Relaxed surfaces of Pb2Fe2Si2O9 (Pbcn)

Miller indices refer to the conventional cell with roughly a = 7.0 Å, b = 11.0 Å, c = 10.1 Å. A slab's termination, or an adsorbate's site, needn't be the most stable one. Unless it was free, the lattice is the bulk crystal's, which may come from another functional.

A (010) slab (8 Fe, 36 O, 8 Pb and 8 Si atoms), relaxed in r2SCAN+U:
60
Lattice="7.0112 0 0 0 10.0791 0 0 0 26.5819" pbc="T T F"
Pb 6.78 0.659 7.35
Pb 0.231 4.38 7.35
O 1.445 1.955 7.897
O 5.566 3.085 7.897
O 6.376 5.904 8.785
O 0.635 9.215 8.785
Si 1.889 2.524 9.348
Si 5.122 2.515 9.348
Fe 0 7.559 9.253
O 5.711 0.978 9.354
O 1.3 4.062 9.354
O 3.506 2.52 9.563
Fe 0.077 0.045 10.521
Fe 6.935 4.994 10.521
O 1.214 1.706 10.601
O 5.797 3.333 10.601
O 1.117 6.694 10.56
O 5.894 8.425 10.56
O 3.506 7.559 10.881
Si 4.982 7.547 11.568
Si 2.029 7.572 11.568
O 5.603 6.053 11.75
O 1.408 9.066 11.75
Fe 0 2.52 12.138
O 6.277 0.726 12.155
O 0.734 4.314 12.155
Pb 3.918 0.465 12.705
Pb 3.093 4.574 12.705
O 2.171 6.838 13.019
O 4.841 8.281 13.019
O 1.335 1.798 13.565
O 5.676 3.241 13.565
Pb 6.598 5.505 13.878
Pb 0.413 9.614 13.878
O 4.24 5.765 14.429
Fe 3.506 7.559 14.445
O 2.772 9.353 14.429
O 4.913 1.013 14.834
O 2.098 4.026 14.834
Si 1.476 2.532 15.015
Si 5.535 2.507 15.015
O 0 2.52 15.702
O 2.388 1.654 16.024
O 4.623 3.385 16.024
O 2.291 6.746 15.983
O 4.72 8.373 15.983
Fe 3.429 5.085 16.062
Fe 3.582 10.034 16.062
O 0 7.559 17.021
O 4.805 6.017 17.229
Si 1.617 7.564 17.235
Si 5.395 7.555 17.235
O 2.206 9.101 17.229
Fe 3.506 2.52 17.33
O 4.141 0.864 17.799
O 2.871 4.175 17.799
O 2.06 6.994 18.687
O 4.951 8.124 18.687
Pb 3.737 5.699 19.233
Pb 3.274 9.42 19.233
